Relaxed point defects in CdIn4P4Se (R3m)

Each is one defect in a periodic cell, named by the atoms that it adds and removes. Nearby atoms may have rearranged, and its site needn't be the most stable one. Unless it was free, the lattice is the bulk crystal's, which may come from another functional.

One Se vacancy (Cd7In28P28Se6), relaxed in r2SCAN+rVV10:
69
Lattice="8.3562 7.2366 0 -10.4452 3.6183 0 -20.8904 4.8244 17.2062" pbc="T T T"
Cd 2.278 3.544 0.063
P -2.019 3.652 2.311
P 0.005 7.16 2.296
P -10.443 3.595 2.482
P -6.253 3.606 2.465
P -8.355 7.24 2.528
P -4.165 7.218 2.487
P 4.202 7.239 2.479
In -4.113 2.44 3.228
In 0.012 9.58 3.216
In -10.466 6.018 3.293
In -6.244 6.011 3.329
In -2.05 6.013 3.295
In -4.174 9.627 3.329
In -8.361 9.681 3.292
P -8.358 2.385 5.816
P -14.598 6.05 5.825
P -10.456 6.032 5.867
P -6.269 6.02 5.9
P -2.081 6.041 5.874
P -4.193 9.641 5.906
P -8.362 9.656 5.867
In -12.542 4.826 6.719
In -8.371 4.8 6.684
In -14.606 8.441 6.722
In -10.446 8.444 6.717
In -6.291 8.435 6.738
In -2.085 8.457 6.731
In -8.341 12.079 6.677
P -16.723 4.84 9.256
P -12.559 4.832 9.295
P -18.823 8.444 9.271
P -6.323 8.429 9.322
P -14.611 8.451 9.302
P -10.465 8.455 9.29
P -12.551 12.112 9.316
In -16.721 7.251 10.101
In -14.64 10.876 10.115
In -10.461 10.877 10.113
In -6.296 10.856 10.125
In -12.526 7.23 10.169
In -8.423 7.214 10.185
In -20.911 7.299 10.192
P -25.098 7.253 12.698
P -16.744 7.261 12.675
P -14.662 10.886 12.692
P -10.478 10.87 12.686
P -12.505 7.214 12.75
P -20.922 7.393 12.791
P -18.958 10.814 12.785
In -18.859 6.064 13.445
In -22.974 6.069 13.493
In -14.648 6.068 13.487
In -12.583 9.644 13.48
In -16.782 9.69 13.451
In -18.823 13.256 13.488
In -20.991 9.711 14.082
Se -18.8 6.04 16.08
Se -22.905 6.184 16.117
Se -25.001 9.589 16.106
Se -16.711 9.726 16.085
Se -18.93 13.14 16.11
Se -22.926 13.183 16.101
Cd -20.953 11.48 16.939
Cd -22.535 8.765 16.953
Cd -27.145 8.361 17.165
Cd -25.079 12.034 17.18
Cd -16.678 12.195 17.181
Cd -22.987 15.625 17.183
